Relaxed structures: Pnna SnWO4(110) on Pnma Ca2Sn(101)

1 cell of SnWO4(110) on 1 of Ca2Sn(101), with [001] along [010]; the film is strained by +1.2% and −4.2% in the plane and +1.4% along its normal. The learned potential PET-MAD placed the film on the substrate, for up to three pairs of terminations. DFT then relaxed up to 6 Å on each side of the interface, with the rest of the substrate held and the rest of the film rigid, and the same atoms of each slab alone.

The interface (32 Ca, 72 O, 34 Sn and 18 W atoms), relaxed in r2SCAN+rVV10:
156
Lattice="5.0405 0 0 0 12.3843 0 0 0 60.48" pbc="T T F"
Ca 3.784 9.525 6.515
Sn 1.257 11.83 6.609
Ca 1.254 2.568 7.055
Ca 3.774 5.655 7.092
Sn 1.252 7.322 7.648
Ca 3.779 0.244 8.123
Ca 1.262 10.075 9.176
Sn 3.776 3.197 9.279
Ca 1.256 5.025 9.896
Ca 3.782 7.688 10.324
Ca 1.261 1.169 10.599
Sn 3.782 10.94 10.863
Sn 1.26 6.888 12.447
Ca 3.78 4.223 12.568
Ca 1.26 10.187 12.843
Ca 3.78 0.509 13.243
Sn 1.26 2.299 13.777
Ca 3.78 7.743 14.107
Ca 1.26 5.116 15.154
Sn 3.78 10.56 15.484
Ca 1.26 12.349 16.018
Ca 3.78 2.672 16.418
Ca 1.26 8.635 16.693
Sn 3.78 5.971 16.814
Sn 1.26 1.839 18.532
Ca 3.78 11.559 18.654
Ca 1.26 5.138 18.929
Ca 3.78 7.845 19.328
Sn 1.26 9.634 19.862
Ca 3.78 2.694 20.192
Ca 1.26 0.067 21.24
Sn 3.78 5.511 21.57
Ca 1.26 7.301 22.104
Ca 3.78 10.007 22.503
Ca 1.26 3.587 22.779
Sn 3.78 0.922 22.9
Sn 1.25 9.337 24.517
Ca 3.754 6.885 24.916
Ca 1.262 0.453 25.117
Ca 3.789 3.081 25.275
Sn 1.27 4.821 25.838
Ca 3.772 10.539 25.921
Sn 3.825 0.813 27.542
Ca 1.155 7.405 27.762
Ca 4.007 4.954 28.376
Sn 3.647 8.919 28.377
Ca 1.284 2.538 28.502
Ca 1.232 11.013 28.808
O 2.311 4.29 29.518
O 0.323 6.244 29.627
O 0.018 3.595 30.145
W 1.324 5.155 30.861
Sn 4.158 7.834 30.928
Sn 3.579 2.44 30.955
O 1.592 10.724 31.005
O 2.326 6.616 31.205
O 2.56 4.146 32.061
O 0.05 5.257 32.266
W 1.219 11.042 32.699
O 0.346 0.191 32.758
O 4.518 2.693 32.9
O 0.158 9.76 33.328
W 3.882 4.386 33.49
O 2.718 11.164 33.694
O 2.963 8.623 33.94
Sn 1.457 7.204 34.239
Sn 3.943 1.019 34.263
O 3.162 5.897 34.322
O 2.668 3.348 34.643
O 0.185 4.337 34.898
W 3.82 9.831 35.014
O 4.736 11.463 35.318
O 0.591 1.666 35.443
W 1.354 3.317 35.929
O 4.992 8.784 35.898
O 2.547 9.965 36.289
O 2.09 7.447 36.456
Sn 3.729 6.068 36.702
Sn 1.205 12.257 36.707
O 2.086 4.689 36.958
O 2.553 2.171 37.119
O 0.022 3.218 37.515
W 1.349 8.751 37.573
O 4.627 0.584 37.998
O 0.559 10.404 37.962
W 3.839 2.233 38.387
O 0.126 7.769 38.441
O 2.635 8.818 38.838
O 3.099 6.299 39.001
Sn 1.458 4.923 39.246
Sn 3.983 11.109 39.255
O 3.098 3.541 39.503
O 2.633 1.025 39.666
O 0.126 2.073 40.062
W 3.837 7.604 40.12
O 4.63 9.253 40.505
O 0.559 11.82 40.543
W 1.345 1.087 40.934
O 0.02 6.621 40.987
O 2.547 7.67 41.381
O 2.09 5.152 41.548
Sn 3.729 3.774 41.794
Sn 1.205 9.963 41.799
O 2.086 2.394 42.049
O 2.553 12.261 42.21
O 0.022 0.923 42.607
W 1.349 6.456 42.665
O 0.559 8.109 43.053
O 4.627 10.674 43.09
O 0.126 5.474 43.533
W 3.839 12.323 43.479
O 2.635 6.524 43.929
O 3.099 4.004 44.093
Sn 1.458 2.628 44.338
Sn 3.983 8.814 44.347
O 3.098 1.246 44.595
O 2.633 11.115 44.758
W 3.837 5.309 45.211
O 0.126 12.163 45.154
O 4.63 6.958 45.597
O 0.559 9.525 45.634
W 1.345 11.177 46.025
O 0.02 4.327 46.079
O 2.547 5.376 46.473
O 2.09 2.857 46.64
Sn 3.729 1.479 46.885
Sn 1.205 7.668 46.891
O 2.086 0.1 47.141
O 2.553 9.966 47.302
O 4.987 11.106 47.695
W 1.401 4.146 47.798
O 0.594 5.803 48.22
O 4.754 8.46 48.259
W 3.846 10.029 48.544
O 0.264 3.088 48.684
O 2.771 4.237 48.956
O 3.118 1.687 49.187
Sn 1.442 0.387 49.497
O 2.559 8.64 49.57
Sn 4.13 6.276 49.707
O 2.99 11.22 49.787
O 0.035 10.022 50.318
W 3.882 2.949 50.365
O 4.722 4.521 50.733
W 1.337 8.893 50.836
O 0.619 7.315 51.163
O 4.94 1.796 51.266
O 2.573 3.156 51.577
O 1.986 0.431 51.726
Sn 3.543 11.428 51.976
O 2.137 9.629 52.233
W 1.159 1.67 52.998
O 0.262 3.247 53.372
Sn 3.402 4.021 53.557
O 0.323 0.527 53.95
O 2.634 2.075 53.962

The slab of Pnma Ca2Sn(101) alone (32 Ca and 16 Sn atoms), relaxed in r2SCAN+rVV10:
48
Lattice="5.0405 0 0 0 12.3843 0 0 0 35.84" pbc="T T F"
Ca 3.784 9.525 6.764
Sn 1.257 11.83 6.859
Ca 1.254 2.568 7.305
Ca 3.774 5.655 7.341
Sn 1.252 7.322 7.898
Ca 3.779 0.244 8.373
Ca 1.262 10.075 9.425
Sn 3.776 3.197 9.529
Ca 1.256 5.025 10.146
Ca 3.782 7.688 10.574
Ca 1.261 1.169 10.849
Sn 3.782 10.94 11.113
Sn 1.26 6.888 12.696
Ca 3.78 4.223 12.818
Ca 1.26 10.187 13.093
Ca 3.78 0.509 13.492
Sn 1.26 2.299 14.026
Ca 3.78 7.743 14.356
Ca 1.26 5.116 15.404
Sn 3.78 10.56 15.734
Ca 1.26 12.349 16.268
Ca 3.78 2.672 16.667
Ca 1.26 8.635 16.943
Sn 3.78 5.971 17.064
Sn 1.26 1.839 18.782
Ca 3.78 11.559 18.903
Ca 1.26 5.138 19.179
Ca 3.78 7.845 19.578
Sn 1.26 9.634 20.112
Ca 3.78 2.694 20.442
Ca 1.26 0.067 21.49
Sn 3.78 5.511 21.82
Ca 1.26 7.301 22.354
Ca 3.78 10.007 22.753
Ca 1.26 3.587 23.028
Sn 3.78 0.922 23.15
Sn 1.259 9.252 24.745
Ca 3.778 6.63 25.001
Ca 1.259 0.098 25.248
Ca 3.778 2.747 25.728
Sn 1.257 4.569 26.349
Ca 3.778 10.104 26.435
Ca 1.257 7.537 27.47
Sn 3.776 0.443 28.001
Ca 1.256 2.102 28.511
Ca 3.776 5.217 28.498
Sn 3.778 8.336 28.98
Ca 1.258 10.62 29.122

The strained slab of Pnna SnWO4(110) alone (72 O, 18 Sn and 18 W atoms), relaxed in r2SCAN+rVV10:
108
Lattice="5.0405 0 0 0 12.3843 0 0 0 38.4" pbc="T T F"
O 2.606 5.562 7.037
O 0.306 7.115 7.061
Sn 3.369 3.63 7.453
O 0.222 4.392 7.638
W 1.131 5.964 8.01
O 2.119 10.378 8.763
Sn 3.512 8.578 9.022
O 1.967 7.191 9.283
O 2.572 4.472 9.412
O 4.931 5.821 9.738
O 0.585 0.292 9.831
W 1.321 11.111 10.165
O 4.688 3.089 10.272
W 3.87 4.672 10.648
O 0.034 9.966 10.697
O 2.97 8.794 11.209
Sn 4.118 1.347 11.316
O 2.552 11.376 11.421
Sn 1.423 7.249 11.516
O 3.098 5.944 11.81
O 2.745 3.399 12.04
O 0.252 4.534 12.305
W 3.835 9.99 12.451
O 4.752 11.556 12.729
O 0.582 1.822 12.784
W 1.383 3.48 13.215
O 4.963 8.906 13.31
O 2.539 10.054 13.692
O 2.082 7.536 13.859
Sn 3.72 6.157 14.105
Sn 1.196 12.346 14.11
O 2.077 4.778 14.361
O 2.545 2.26 14.521
O 0.013 3.307 14.918
W 1.34 8.84 14.976
O 4.619 0.673 15.401
O 0.551 10.493 15.364
W 3.831 2.323 15.79
O 0.118 7.858 15.844
O 2.627 8.908 16.241
O 3.09 6.388 16.404
Sn 1.45 5.012 16.649
Sn 3.974 11.198 16.658
O 3.09 3.63 16.906
O 2.624 1.114 17.069
O 0.117 2.162 17.465
W 3.828 7.693 17.523
O 4.622 9.342 17.908
O 0.551 11.909 17.946
W 1.336 1.176 18.337
O 0.012 6.71 18.39
O 2.539 7.759 18.784
O 2.082 5.241 18.951
Sn 3.72 3.863 19.197
Sn 1.196 10.052 19.202
O 2.077 2.483 19.452
O 2.545 12.35 19.613
O 0.013 1.012 20.01
W 1.34 6.545 20.068
O 0.551 8.198 20.456
O 4.619 10.763 20.493
W 3.831 0.028 20.882
O 0.118 5.563 20.936
O 2.627 6.613 21.332
O 3.09 4.093 21.496
Sn 1.45 2.717 21.741
Sn 3.974 8.903 21.75
O 3.09 1.335 21.998
O 2.624 11.204 22.161
W 3.828 5.398 22.614
O 0.117 12.252 22.557
O 4.622 7.047 23
O 0.551 9.614 23.037
W 1.336 11.266 23.428
O 0.012 4.416 23.482
O 2.539 5.465 23.875
O 2.082 2.947 24.043
Sn 3.72 1.568 24.288
Sn 1.196 7.757 24.294
O 2.077 0.189 24.544
O 2.545 10.055 24.705
O 4.979 11.195 25.098
W 1.393 4.235 25.201
O 0.586 5.892 25.623
O 4.745 8.549 25.662
W 3.838 10.118 25.947
O 0.256 3.177 26.087
O 2.762 4.327 26.359
O 3.11 1.776 26.59
Sn 1.433 0.476 26.9
O 2.55 8.729 26.973
Sn 4.121 6.365 27.11
O 2.982 11.309 27.19
O 0.027 10.111 27.721
W 3.873 3.038 27.768
O 4.713 4.61 28.136
W 1.328 8.982 28.239
O 0.61 7.404 28.566
O 4.932 1.885 28.669
O 2.565 3.245 28.98
O 1.977 0.52 29.129
Sn 3.534 11.517 29.379
O 2.128 9.718 29.636
W 1.151 1.759 30.401
O 0.253 3.336 30.775
Sn 3.394 4.11 30.96
O 0.314 0.616 31.353
O 2.626 2.164 31.365

The interface (32 Ca, 72 O, 34 Sn and 18 W atoms), relaxed in r2SCAN+rVV10:
156
Lattice="5.0405 0 0 0 12.3843 0 0 0 60.48" pbc="T T F"
Ca 3.784 9.525 6.832
Sn 1.257 11.83 6.926
Ca 1.254 2.568 7.372
Ca 3.774 5.655 7.409
Sn 1.252 7.322 7.965
Ca 3.779 0.244 8.44
Ca 1.262 10.075 9.493
Sn 3.776 3.197 9.596
Ca 1.256 5.025 10.213
Ca 3.782 7.688 10.641
Ca 1.261 1.169 10.916
Sn 3.782 10.94 11.18
Sn 1.26 6.888 12.764
Ca 3.78 4.223 12.885
Ca 1.26 10.187 13.16
Ca 3.78 0.509 13.56
Sn 1.26 2.299 14.094
Ca 3.78 7.743 14.424
Ca 1.26 5.116 15.471
Sn 3.78 10.56 15.801
Ca 1.26 12.349 16.335
Ca 3.78 2.672 16.735
Ca 1.26 8.635 17.01
Sn 3.78 5.971 17.131
Sn 1.26 1.839 18.849
Ca 3.78 11.559 18.971
Ca 1.26 5.138 19.246
Ca 3.78 7.845 19.645
Sn 1.26 9.634 20.179
Ca 3.78 2.694 20.509
Ca 1.26 0.067 21.557
Sn 3.78 5.511 21.887
Ca 1.26 7.301 22.421
Ca 3.78 10.007 22.82
Ca 1.26 3.587 23.096
Sn 3.78 0.922 23.217
Sn 1.246 9.409 24.707
Ca 3.782 6.471 25.098
Ca 1.26 0.28 25.49
Ca 3.784 2.846 25.746
Sn 1.27 4.576 26.375
Ca 3.754 10.23 26.515
Ca 1.25 7.618 27.143
Sn 3.803 0.635 27.824
Sn 3.748 7.97 28.852
Ca 3.877 4.715 29.004
Ca 1.272 2.02 29.127
Sn 1.271 6.505 30.01
Ca 3.999 11.047 30.246
O 4.959 3.228 30.52
O 0.897 9.954 30.496
O 2.527 2.331 31.027
O 3.216 4.989 31.442
O 2.028 7.796 31.68
W 3.783 3.225 31.886
W 1.41 9.441 32.101
O 2.811 10.724 32.126
Sn 3.755 6.545 32.788
O 0.112 11.383 32.753
O 4.51 1.927 33.005
O 4.939 8.934 33.003
Sn 1.282 0.777 33.165
O 5.009 4.528 33.347
O 2.468 3.542 33.592
W 3.885 10.475 33.88
O 2.555 9.103 33.965
O 2.08 6.202 34.152
W 1.313 4.524 34.552
O 2.749 11.669 34.671
O 0.55 0.517 35.2
O 0.001 10.323 35.254
Sn 3.968 1.903 35.596
Sn 1.418 8.022 35.565
O 0.645 3.192 35.692
O 0.133 5.724 35.855
O 2.684 4.725 36.271
W 1.354 11.579 36.328
O 2.148 9.93 36.714
O 3.117 7.363 36.751
W 3.902 5.711 37.142
O 2.578 0.177 37.196
O 0.065 11.512 37.589
O 4.648 1.646 37.757
Sn 1.246 3.025 38.002
Sn 3.763 9.22 38.007
O 4.644 4.404 38.258
O 0.071 6.922 38.419
O 2.58 5.875 38.815
W 3.906 0.342 38.874
O 2.145 8.509 39.298
O 3.117 11.073 39.262
O 2.684 1.324 39.742
W 1.357 6.859 39.687
O 0.153 0.274 40.138
O 0.616 2.794 40.302
Sn 4.016 4.17 40.547
Sn 1.5 10.368 40.555
O 0.616 5.552 40.804
O 0.15 8.068 40.967
W 1.354 1.489 41.42
O 2.684 7.02 41.362
O 3.117 9.657 41.843
O 2.148 12.224 41.805
W 3.902 8.006 42.234
O 2.578 2.471 42.287
O 0.065 1.422 42.681
O 4.648 3.941 42.849
Sn 1.246 5.319 43.094
Sn 3.763 11.514 43.099
O 4.644 6.698 43.35
O 0.071 9.216 43.511
O 2.58 8.17 43.907
W 3.906 2.636 43.966
O 3.117 0.984 44.354
O 2.145 10.803 44.39
O 2.684 3.619 44.833
W 1.357 9.154 44.779
O 0.153 2.569 45.23
O 0.616 5.089 45.393
Sn 1.5 0.279 45.647
Sn 4.016 6.465 45.638
O 0.616 7.847 45.895
O 0.15 10.363 46.058
W 1.354 3.784 46.512
O 2.684 9.314 46.454
O 2.148 2.135 46.897
O 3.117 11.952 46.935
W 3.902 10.3 47.326
O 2.578 4.766 47.379
O 0.039 3.684 47.731
O 4.668 6.226 47.865
Sn 1.319 7.506 48.12
Sn 3.741 1.523 48.26
O 4.668 8.949 48.397
O 0.179 11.477 48.575
O 2.615 10.36 49.045
W 3.979 4.969 49.097
O 3.136 3.338 49.567
O 2.353 0.57 49.702
W 1.397 11.419 49.877
O 2.928 6.072 49.994
O 0.352 4.882 50.189
O 0.672 7.417 50.236
Sn 4.01 8.613 50.439
O 0.1 0.293 50.93
O 0.6 10.073 51.029
Sn 1.616 2.988 51.161
W 1.222 6.319 51.716
O 2.58 11.314 51.78
W 3.854 0.213 52.172
O 2.075 4.775 52.168
O 3.176 1.83 52.396
O 2.062 7.712 52.545
O 4.78 6.284 52.562
Sn 1.46 9.725 52.991
O 4.585 12.04 53.629

The strained slab of Pnna SnWO4(110) alone (72 O, 18 Sn and 18 W atoms), relaxed in r2SCAN+rVV10:
108
Lattice="5.0405 0 0 0 12.3843 0 0 0 38.4" pbc="T T F"
O 0.784 9.55 7.379
Sn 1.537 5.402 7.699
O 3.087 2.401 8.291
O 0.402 3.814 8.505
O 2.064 7.461 8.837
W 1.434 9.182 8.91
O 3.059 5.057 9.022
O 2.67 10.405 9.336
W 3.939 3.365 9.413
O 0.08 9.19 10.105
O 4.67 11.747 10.23
Sn 3.718 6.818 10.296
Sn 1.235 0.7 10.449
O 4.615 2.097 10.604
O 2.413 3.516 10.969
O 4.934 4.689 10.968
W 3.856 10.434 11.166
O 2.929 8.75 11.375
O 2.138 6.187 11.584
W 1.34 4.53 11.996
O 2.512 11.404 11.96
O 0.628 0.542 12.602
O 4.98 10.366 12.566
Sn 1.493 8.047 12.845
Sn 4.019 1.903 12.873
O 0.651 3.205 13.142
O 0.182 5.76 13.332
O 2.677 4.711 13.659
W 1.347 11.565 13.716
O 3.11 7.349 14.139
O 2.14 9.915 14.102
W 3.895 5.697 14.53
O 2.571 0.163 14.584
O 0.058 11.498 14.977
O 4.641 1.632 15.145
Sn 1.239 3.01 15.39
Sn 3.755 9.206 15.396
O 4.636 4.389 15.646
O 0.063 6.907 15.807
O 2.572 5.861 16.204
W 3.899 0.328 16.262
O 3.11 11.059 16.65
O 2.138 8.494 16.686
O 2.677 1.31 17.13
W 1.349 6.845 17.075
O 0.146 0.26 17.526
O 0.609 2.78 17.69
Sn 4.009 4.156 17.935
Sn 1.493 10.354 17.943
O 0.609 5.538 18.192
O 0.143 8.054 18.355
W 1.347 1.475 18.808
O 2.677 7.005 18.75
O 3.11 9.643 19.231
O 2.14 12.21 19.194
W 3.895 7.992 19.622
O 2.571 2.457 19.676
O 0.058 1.408 20.069
O 4.641 3.926 20.237
Sn 1.239 5.305 20.482
Sn 3.755 11.5 20.487
O 4.636 6.684 20.738
O 0.063 9.202 20.899
O 2.572 8.156 21.295
W 3.899 2.622 21.354
O 3.11 0.969 21.742
O 2.138 10.789 21.778
O 2.677 3.604 22.221
W 1.349 9.14 22.167
O 0.146 2.555 22.618
O 0.609 5.074 22.781
Sn 1.493 0.264 23.035
Sn 4.009 6.45 23.027
O 0.609 7.832 23.284
O 0.143 10.348 23.447
O 2.677 9.3 23.842
W 1.347 3.77 23.9
O 2.14 2.12 24.285
O 3.11 11.938 24.323
W 3.895 10.286 24.714
O 2.571 4.752 24.767
O 0.031 3.67 25.119
O 4.66 6.212 25.253
Sn 1.311 7.492 25.508
Sn 3.734 1.508 25.648
O 4.66 8.935 25.785
O 0.172 11.463 25.963
O 2.607 10.346 26.433
W 3.971 4.955 26.485
O 3.129 3.324 26.955
O 2.346 0.555 27.09
W 1.389 11.405 27.265
O 2.921 6.058 27.382
O 0.344 4.868 27.577
O 0.665 7.403 27.624
Sn 4.002 8.599 27.827
O 0.093 0.279 28.318
O 0.593 10.059 28.417
Sn 1.608 2.973 28.55
W 1.215 6.304 29.104
O 2.572 11.3 29.168
W 3.846 0.199 29.56
O 2.068 4.76 29.556
O 3.168 1.816 29.784
O 4.773 6.27 29.95
O 2.055 7.697 29.933
Sn 1.453 9.711 30.379
O 4.578 12.026 31.017

The interface (32 Ca, 72 O, 34 Sn and 18 W atoms), relaxed in r2SCAN+rVV10:
156
Lattice="5.0405 0 0 0 12.3843 0 0 0 61.44" pbc="T T F"
Ca 3.784 9.525 6.63
Sn 1.257 11.83 6.725
Ca 1.254 2.568 7.171
Ca 3.774 5.655 7.207
Sn 1.252 7.322 7.764
Ca 3.779 0.244 8.239
Ca 1.262 10.075 9.291
Sn 3.776 3.197 9.395
Ca 1.256 5.025 10.012
Ca 3.782 7.688 10.44
Ca 1.261 1.169 10.715
Sn 3.782 10.94 10.979
Sn 1.26 6.888 12.562
Ca 3.78 4.223 12.684
Ca 1.26 10.187 12.959
Ca 3.78 0.509 13.358
Sn 1.26 2.299 13.892
Ca 3.78 7.743 14.222
Ca 1.26 5.116 15.27
Sn 3.78 10.56 15.6
Ca 1.26 12.349 16.134
Ca 3.78 2.672 16.533
Ca 1.26 8.635 16.809
Sn 3.78 5.971 16.93
Sn 1.26 1.839 18.648
Ca 3.78 11.559 18.769
Ca 1.26 5.138 19.045
Ca 3.78 7.845 19.444
Sn 1.26 9.634 19.978
Ca 3.78 2.694 20.308
Ca 1.26 0.067 21.356
Sn 3.78 5.511 21.686
Ca 1.26 7.301 22.22
Ca 3.78 10.007 22.619
Ca 1.26 3.587 22.894
Sn 3.78 0.922 23.016
Sn 1.162 9.186 24.654
Ca 3.751 6.604 24.826
Ca 1.199 0.224 25.23
Ca 3.725 2.83 25.673
Sn 1.247 4.76 25.97
Ca 3.671 10.321 26.006
Ca 0.958 8.014 27.762
Sn 3.587 0.354 28.027
Ca 3.193 5.3 28.602
Ca 1.109 2.418 28.706
Sn 3.342 9.674 28.921
O 0.042 4.309 28.97
O 1.379 6.55 29.452
Ca 0.776 11.296 30.217
O 2.153 3.905 30.395
W 0.713 5.201 30.479
O 4.049 5.856 30.935
O 4.677 3.544 31.433
Sn 3.501 8.605 31.627
Sn 0.824 1.928 31.972
O 4.555 10.443 32.021
O 1.655 5.707 32.136
O 1.875 11.486 32.208
W 3.233 4.541 32.287
O 1.568 8.797 32.743
O 1.962 3.292 33.108
W 0.867 10.514 33.315
O 4.239 4.729 33.732
O 4.917 2.105 33.82
Sn 0.728 7.217 33.983
Sn 3.35 0.703 34.294
O 0.045 11.864 34.355
O 4.661 9.254 34.498
O 2.197 10.387 34.778
W 0.757 3.486 34.907
O 1.587 5.065 35.156
O 2.502 7.664 35.268
O 1.922 2.404 35.765
W 3.316 9.276 35.812
O 4.5 3.555 36.163
O 4.043 1.036 36.331
Sn 3.157 5.847 36.581
Sn 0.641 12.042 36.576
O 4.038 10.663 36.832
O 4.506 8.145 36.993
W 3.301 2.341 37.448
O 1.974 9.192 37.389
O 2.512 3.994 37.836
O 1.539 6.558 37.872
O 2.079 1.359 38.316
W 0.751 8.208 38.261
O 4.588 2.408 38.712
O 0.011 12.273 38.875
Sn 0.895 4.699 39.129
Sn 3.411 10.897 39.121
O 0.01 9.515 39.377
O 4.585 6.999 39.541
O 2.078 8.047 39.936
W 0.749 1.193 39.994
O 1.542 2.843 40.379
O 2.512 5.41 40.417
W 3.297 7.061 40.808
O 1.973 0.211 40.861
O 4.5 1.26 41.255
O 4.043 11.126 41.422
Sn 3.157 3.553 41.673
Sn 0.641 9.748 41.668
O 4.038 8.369 41.924
O 4.506 5.851 42.084
W 3.301 0.046 42.539
O 1.974 6.897 42.481
O 2.512 1.699 42.928
O 1.539 4.264 42.964
W 0.751 5.913 43.353
O 2.079 11.448 43.407
O 4.588 0.114 43.804
O 0.011 9.978 43.967
Sn 0.895 2.404 44.221
Sn 3.411 8.602 44.212
O 0.01 7.22 44.469
O 4.585 4.704 44.632
O 2.078 5.753 45.028
W 0.749 11.283 45.086
O 1.542 0.548 45.471
O 2.512 3.115 45.509
W 3.297 4.766 45.9
O 1.973 10.301 45.953
O 4.5 11.35 46.347
O 4.043 8.832 46.514
Sn 3.157 1.258 46.765
Sn 0.641 7.453 46.76
O 4.038 6.074 47.015
O 4.506 3.556 47.176
O 1.957 4.646 47.587
W 3.331 10.117 47.671
O 1.576 2.006 48.097
O 2.526 11.784 48.067
W 0.759 3.601 48.426
O 2.212 9.077 48.574
O 4.702 10.219 48.811
O 0.056 7.618 48.94
Sn 3.454 6.367 49.188
Sn 0.898 12.289 49.397
O 4.373 2.384 49.574
O 0.074 4.944 49.584
O 1.934 3.446 50.262
W 0.715 8.846 50.279
O 1.462 10.584 50.706
O 2.439 0.722 50.812
W 3.315 2.408 51.005
O 1.786 7.783 51.126
O 4.344 8.845 51.275
Sn 0.932 4.87 51.662
O 4.205 3.716 51.908
Sn 3.06 11.251 51.984
O 4.485 1.149 52.145
O 1.974 2.622 52.718
W 0.843 1.335 53.313
O 1.658 12.133 53.434
O 0.231 1.785 54.838

The strained slab of Pnna SnWO4(110) alone (72 O, 18 Sn and 18 W atoms), relaxed in r2SCAN+rVV10:
108
Lattice="5.0405 0 0 0 12.3843 0 0 0 40.32" pbc="T T F"
O 0.105 5.304 6.98
O 1.497 7.33 8.421
W 0.687 5.741 8.518
O 1.808 4.45 9.12
O 4.299 5.899 9.667
O 4.037 3.34 9.92
Sn 2.886 8.21 9.871
Sn 0.754 2.185 10.192
O 4.168 10.57 10.572
O 1.592 11.671 10.699
W 3.155 4.661 10.82
O 2.28 6.349 11.036
O 1.306 8.867 11.146
O 1.767 3.616 11.575
W 0.545 10.6 11.562
O 4.941 2.114 12.248
O 4.214 4.68 12.252
Sn 0.728 7.16 12.447
Sn 3.294 0.713 12.664
O 4.917 11.823 12.897
O 4.529 9.228 13.032
O 2.051 10.377 13.248
W 0.593 3.479 13.403
O 1.413 5.073 13.723
O 2.346 7.673 13.767
O 1.786 2.424 14.246
W 3.155 9.334 14.175
O 4.336 3.519 14.652
O 3.879 1 14.82
Sn 2.994 5.811 15.071
Sn 0.477 12.006 15.065
O 3.875 10.627 15.321
O 4.342 8.109 15.482
W 3.137 2.305 15.937
O 1.81 9.155 15.879
O 2.348 3.957 16.325
O 1.376 6.522 16.361
O 1.915 1.323 16.805
W 0.588 8.171 16.75
O 4.425 2.372 17.201
O 4.888 12.237 17.365
Sn 0.731 4.662 17.618
Sn 3.247 10.861 17.61
O 4.887 9.479 17.867
O 4.422 6.963 18.03
O 1.915 8.011 18.425
W 0.585 1.157 18.483
O 1.378 2.806 18.869
O 2.348 5.373 18.906
W 3.133 7.025 19.297
O 1.809 0.175 19.351
O 4.336 1.224 19.744
O 3.879 11.09 19.912
Sn 2.994 3.516 20.162
Sn 0.477 9.712 20.157
O 3.875 8.332 20.413
O 4.342 5.814 20.574
W 3.137 0.01 21.029
O 1.81 6.861 20.97
O 2.348 1.663 21.417
O 1.376 4.228 21.453
W 0.588 5.877 21.842
O 1.915 11.412 21.896
O 4.425 0.077 22.293
O 4.888 9.942 22.456
Sn 0.731 2.368 22.71
Sn 3.247 8.566 22.702
O 4.887 7.184 22.958
O 4.422 4.668 23.121
O 1.915 5.717 23.517
W 0.585 11.247 23.575
O 1.378 0.512 23.96
O 2.348 3.079 23.998
W 3.133 4.73 24.389
O 1.809 10.265 24.442
O 4.336 11.314 24.836
O 3.879 8.796 25.003
Sn 0.477 7.417 25.249
Sn 2.994 1.222 25.254
O 3.875 6.038 25.505
O 4.342 3.52 25.665
O 1.794 4.61 26.076
W 3.167 10.081 26.16
O 1.413 1.97 26.586
O 2.362 11.748 26.556
W 0.595 3.565 26.915
O 2.048 9.041 27.063
O 4.539 10.183 27.301
O 4.933 7.582 27.43
Sn 3.291 6.33 27.677
Sn 0.735 12.253 27.886
O 4.21 2.348 28.063
O 4.95 4.907 28.073
O 1.771 3.41 28.752
W 0.551 8.81 28.768
O 1.298 10.547 29.195
O 2.276 0.685 29.301
W 3.151 2.371 29.494
O 1.623 7.747 29.616
O 4.181 8.809 29.764
Sn 0.769 4.834 30.151
O 4.041 3.68 30.397
Sn 2.896 11.215 30.473
O 4.321 1.113 30.634
O 1.81 2.586 31.207
W 0.68 1.299 31.802
O 1.494 12.097 31.923
O 0.068 1.749 33.327
